Relaxed crystal structures

Mg2ScAlTe5 (P3m1), relaxed in r2SCAN+rVV10:
{"group": "P3m1", "cell": {"a": 4.273, "c": 17.421}, "sites": [["Mg", "1a", 0, 0, 0.297], ["Mg", "1a", 0, 0, 0.7645], ["Sc", "1b", "1/3", "2/3", 0.5083], ["Al", "1b", "1/3", "2/3", 0.0704], ["Te", "1a", 0, 0, 0.0074], ["Te", "1b", "1/3", "2/3", 0.2191], ["Te", "1c", "2/3", "1/3", 0.4066], ["Te", "1a", 0, 0, 0.5948], ["Te", "1b", "1/3", "2/3", 0.8231]]}

Be2ScAlTe5 (P3m1), relaxed in r2SCAN+rVV10:
{"group": "P3m1", "cell": {"a": 4.077, "c": 16.873}, "sites": [["Be", "1c", "2/3", "1/3", 0.2732], ["Be", "1a", 0, 0, 0.764], ["Sc", "1b", "1/3", "2/3", 0.5154], ["Al", "1b", "1/3", "2/3", 0.0686], ["Te", "1a", 0, 0, -0.0024], ["Te", "1b", "1/3", "2/3", 0.2245], ["Te", "1c", "2/3", "1/3", 0.4126], ["Te", "1a", 0, 0, 0.6114], ["Te", "1b", "1/3", "2/3", 0.806]]}

Mg2ScAlSe5 (P3m1), relaxed in r2SCAN+rVV10:
{"group": "P3m1", "cell": {"a": 3.867, "c": 15.747}, "sites": [["Mg", "1a", 0, 0, 0.3025], ["Mg", "1b", "1/3", "2/3", 0.5035], ["Sc", "1c", "2/3", "1/3", 0.7179], ["Al", "1b", "1/3", "2/3", 0.0691], ["Se", "1a", 0, 0, 0.004], ["Se", "1b", "1/3", "2/3", 0.2159], ["Se", "1c", "2/3", "1/3", 0.408], ["Se", "1a", 0, 0, 0.607], ["Se", "1b", "1/3", "2/3", 0.8039]]}

Mg2ScAlTe5 (P3m1), relaxed in r2SCAN+rVV10:
{"group": "P3m1", "cell": {"a": 4.186, "c": 17.15}, "sites": [["Mg", "1a", 0, 0, 0.3052], ["Mg", "1b", "1/3", "2/3", 0.5063], ["Sc", "1c", "2/3", "1/3", 0.7188], ["Al", "1b", "1/3", "2/3", 0.071], ["Te", "1a", 0, 0, 0.0028], ["Te", "1b", "1/3", "2/3", 0.2192], ["Te", "1c", "2/3", "1/3", 0.411], ["Te", "1a", 0, 0, 0.6102], ["Te", "1b", "1/3", "2/3", 0.8069]]}

Mg2ScAlSe5 (P-3m1), relaxed in r2SCAN+rVV10:
{"group": "P-3m1", "cell": {"a": 3.864, "c": 31.696}, "sites": [["Mg", "2c", 0, 0, 0.3506], ["Mg", "2d", "2/3", "1/3", 0.4504], ["Sc", "2d", "1/3", "2/3", 0.0559], ["Al", "2d", "2/3", "1/3", 0.2337], ["Se", "1a", 0, 0, 0], ["Se", "2d", "2/3", "1/3", 0.098], ["Se", "2c", 0, 0, 0.2003], ["Se", "2d", "2/3", "1/3", 0.3058], ["Se", "2d", "1/3", "2/3", 0.4008], ["Se", "1b", 0, 0, 0.5]]}

LuMg2AlTe5 (P-3m1), relaxed in r2SCAN+rVV10:
{"group": "P-3m1", "cell": {"a": 4.22, "c": 34.731}, "sites": [["Mg", "1a", 0, 0, 0], ["Mg", "2d", "2/3", "1/3", 0.0978], ["Mg", "1b", 0, 0, 0.5], ["Lu", "2d", "1/3", "2/3", 0.2042], ["Al", "2d", "2/3", "1/3", 0.3827], ["Te", "2d", "1/3", "2/3", 0.0491], ["Te", "2c", 0, 0, 0.1468], ["Te", "2d", "2/3", "1/3", 0.2498], ["Te", "2c", 0, 0, 0.3489], ["Te", "2d", "2/3", "1/3", 0.4554]]}

LuMg2AlTe5 (R-3m), relaxed in r2SCAN+rVV10:
{"group": "R-3m", "cell": {"a": 4.221, "c": 104.226}, "sites": [["Mg", "3a", 0, 0, 0], ["Mg", "6c", 0, 0, 0.0327], ["Mg", "3b", 0, 0, 0.5], ["Lu", "6c", 0, 0, 0.2652], ["Al", "6c", 0, 0, 0.1277], ["Te", "6c", 0, 0, 0.317], ["Te", "6c", 0, 0, 0.3822], ["Te", "6c", 0, 0, 0.0833], ["Te", "6c", 0, 0, 0.4497], ["Te", "6c", 0, 0, 0.1518]]}

LuMg2AlSe5 (P-3m1), relaxed in r2SCAN:
{"group": "P-3m1", "cell": {"a": 3.926, "c": 32.508}, "sites": [["Mg", "1a", 0, 0, 0], ["Mg", "2d", "2/3", "1/3", 0.0965], ["Mg", "1b", 0, 0, 0.5], ["Lu", "2d", "1/3", "2/3", 0.2024], ["Al", "2d", "2/3", "1/3", 0.3857], ["Se", "2d", "1/3", "2/3", 0.0482], ["Se", "2c", 0, 0, 0.1441], ["Se", "2d", "2/3", "1/3", 0.2457], ["Se", "2c", 0, 0, 0.3539], ["Se", "2d", "2/3", "1/3", 0.4561]]}

Ca2ScInSe5 (P-3m1), relaxed in r2SCAN:
{"group": "P-3m1", "cell": {"a": 4.1, "c": 33.758}, "sites": [["Ca", "2c", 0, 0, 0.3451], ["Ca", "2d", "2/3", "1/3", 0.4484], ["Sc", "2d", "1/3", "2/3", 0.0515], ["In", "2d", "2/3", "1/3", 0.2237], ["Se", "1a", 0, 0, 0], ["Se", "2d", "2/3", "1/3", 0.087], ["Se", "2c", 0, 0, 0.1882], ["Se", "2d", "2/3", "1/3", 0.2973], ["Se", "2d", "1/3", "2/3", 0.3969], ["Se", "1b", 0, 0, 0.5]]}

Mg2ScAlS5 (P-3m1), relaxed in r2SCAN:
{"group": "P-3m1", "cell": {"a": 3.7, "c": 30.651}, "sites": [["Mg", "2c", 0, 0, 0.353], ["Mg", "2d", "2/3", "1/3", 0.4511], ["Sc", "2d", "1/3", "2/3", 0.0557], ["Al", "2d", "2/3", "1/3", 0.238], ["S", "1a", 0, 0, 0], ["S", "2d", "2/3", "1/3", 0.0958], ["S", "2c", 0, 0, 0.2071], ["S", "2d", "2/3", "1/3", 0.3084], ["S", "2d", "1/3", "2/3", 0.4023], ["S", "1b", 0, 0, 0.5]]}

Mg2ScAlTe5 (P3m1), relaxed in r2SCAN:
{"group": "P3m1", "cell": {"a": 4.165, "c": 34.893}, "sites": [["Mg", "1a", 0, 0, 0.1474], ["Mg", "1a", 0, 0, 0.2464], ["Mg", "1a", 0, 0, 0.3453], ["Mg", "1a", 0, 0, 0.4443], ["Sc", "1b", "1/3", "2/3", 0.0431], ["Sc", "1b", "1/3", "2/3", 0.5491], ["Al", "1a", 0, 0, 0.7323], ["Al", "1c", "2/3", "1/3", 0.8536], ["Te", "1a", 0, 0, 0.0003], ["Te", "1c", "2/3", "1/3", 0.0988], ["Te", "1b", "1/3", "2/3", 0.1976], ["Te", "1c", "2/3", "1/3", 0.2965], ["Te", "1b", "1/3", "2/3", 0.3954], ["Te", "1c", "2/3", "1/3", 0.4942], ["Te", "1a", 0, 0, 0.5924], ["Te", "1c", "2/3", "1/3", 0.698], ["Te", "1a", 0, 0, 0.8055], ["Te", "1b", "1/3", "2/3", 0.8922]]}

LuMg2InTe5 (P3m1), relaxed in r2SCAN+rVV10:
{"group": "P3m1", "cell": {"a": 4.252, "c": 34.833}, "sites": [["Mg", "1a", 0, 0, 0.149], ["Mg", "1a", 0, 0, 0.2466], ["Mg", "1a", 0, 0, 0.344], ["Mg", "1a", 0, 0, 0.4416], ["Lu", "1b", "1/3", "2/3", 0.0438], ["Lu", "1b", "1/3", "2/3", 0.5473], ["In", "1a", 0, 0, 0.7285], ["In", "1c", "2/3", "1/3", 0.8584], ["Te", "1a", 0, 0, -0.0007], ["Te", "1c", "2/3", "1/3", 0.1016], ["Te", "1b", "1/3", "2/3", 0.1985], ["Te", "1c", "2/3", "1/3", 0.2959], ["Te", "1b", "1/3", "2/3", 0.3933], ["Te", "1c", "2/3", "1/3", 0.4902], ["Te", "1a", 0, 0, 0.5922], ["Te", "1c", "2/3", "1/3", 0.6886], ["Te", "1a", 0, 0, 0.8065], ["Te", "1b", "1/3", "2/3", 0.9015]]}
